Relaxed structures from a DFT study of these cases:
- tricarbonyl(trimethylenemethane)ruthenium adsorbed on TiN(111), with a full layer of F in the places of the next N
- the reaction Ru(tmm)(CO)3 → Ru(tmm)(CO)2* + CO (Ru(tmm)(CO)3 = tricarbonyl(trimethylenemethane)ruthenium) on TiN(111), with a full layer of F in the places of the next N

They can include metastable forms and reference structures, such as a clean host or a free molecule. Learned potentials proposed many of the starting structures, and made any amorphous part.

A slab (C6F12H6N36O14RuTi48), relaxed in r2SCAN+rVV10 with the first 48 atoms held:
123
Lattice="10.3475 0 0 -5.1737 8.9612 0 0 0 30" pbc="T T F"
O 1.725 0 6
O 6.898 0 6
O -0.862 1.494 6
O 4.312 1.494 6
O 1.725 2.987 6
O 6.898 2.987 6
O -0.862 4.481 6
O 4.312 4.481 6
O -3.449 5.974 6
O 1.725 5.974 6
O -0.862 7.468 6
O 4.312 7.468 6
Ti 3.449 0 6.95
Ti 8.623 0 6.95
Ti 0.862 1.494 6.95
Ti 6.036 1.494 6.95
Ti -1.725 2.987 6.95
Ti 3.449 2.987 6.95
Ti 0.862 4.481 6.95
Ti 6.036 4.481 6.95
Ti -1.725 5.974 6.95
Ti 3.449 5.974 6.95
Ti -4.312 7.468 6.95
Ti 0.862 7.468 6.95
N 0 0 8.169
N 5.174 0 8.169
N 2.587 1.494 8.169
N 7.761 1.494 8.169
N 0 2.987 8.169
N 5.174 2.987 8.169
N -2.587 4.481 8.169
N 2.587 4.481 8.169
N 0 5.974 8.169
N 5.174 5.974 8.169
N -2.587 7.468 8.169
N 2.587 7.468 8.169
Ti 1.725 0 9.389
Ti 6.898 0 9.389
Ti -0.862 1.494 9.389
Ti 4.312 1.494 9.389
Ti 1.725 2.987 9.389
Ti 6.898 2.987 9.389
Ti -0.862 4.481 9.389
Ti 4.312 4.481 9.389
Ti -3.449 5.974 9.389
Ti 1.725 5.974 9.389
Ti -0.862 7.468 9.389
Ti 4.312 7.468 9.389
N 3.449 -0.001 10.618
N 8.622 0 10.619
N 0.864 1.493 10.622
N 6.037 1.493 10.622
N 3.448 2.987 10.62
N 8.622 2.987 10.617
N 0.864 4.481 10.62
N 6.036 4.481 10.623
N -1.726 5.973 10.619
N 3.449 5.973 10.618
N -4.311 7.467 10.62
N 0.862 7.469 10.622
Ti 5.169 0.004 11.874
Ti 10.346 -0.001 11.872
Ti 2.593 1.492 11.869
Ti 7.764 1.497 11.868
Ti -0.003 2.989 11.863
Ti 5.172 2.987 11.867
Ti -2.583 4.478 11.873
Ti 2.592 4.484 11.873
Ti -0.002 5.975 11.868
Ti 5.169 5.976 11.87
Ti -2.583 7.469 11.864
Ti 2.592 7.467 11.865
N 6.899 0.002 13.091
N 4.309 1.49 13.074
N 9.482 1.491 13.07
N 1.729 2.988 13.089
N 6.902 2.986 13.088
N -0.868 4.479 13.068
N 4.306 4.481 13.079
N -3.448 5.972 13.091
N 1.727 5.971 13.084
N -0.864 7.468 13.073
N 4.31 7.465 13.069
N -3.447 8.96 13.083
Ti 0.847 1.49 14.165
Ti 6.023 1.497 14.167
Ti -1.708 2.981 14.163
Ti 3.462 2.976 14.167
Ti 0.837 4.482 14.165
Ti 6.021 4.476 14.167
Ti -1.706 5.974 14.167
Ti 3.457 5.98 14.168
Ti 0.852 7.455 14.167
Ti 6.022 7.47 14.167
Ti -1.721 8.957 14.165
Ti 3.464 8.951 14.166
F 0.004 0.004 15.428
F 5.178 -0.001 15.421
F 2.578 1.493 15.404
F 7.763 1.49 15.398
F 0.005 2.985 15.423
F -2.58 4.475 15.385
F 2.575 4.473 15.381
F 0.004 5.976 15.429
F 5.179 5.981 15.42
F -2.588 7.47 15.403
F 2.582 7.473 15.408
F 5.178 2.989 15.489
H 3.927 0.739 17.584
H 6.425 0.728 17.587
Ru 5.185 3.299 17.898
C 3.819 4.595 17.98
C 6.565 4.579 17.986
O -2.959 5.362 18.172
O 3.004 5.389 18.154
C 3.963 1.465 18.389
C 6.394 1.455 18.39
H 3.024 1.674 18.885
H 7.333 1.659 18.888
C 5.178 1.627 19.11
C 5.182 2.796 19.966
H 4.268 3.058 20.485
H 6.098 3.052 20.485
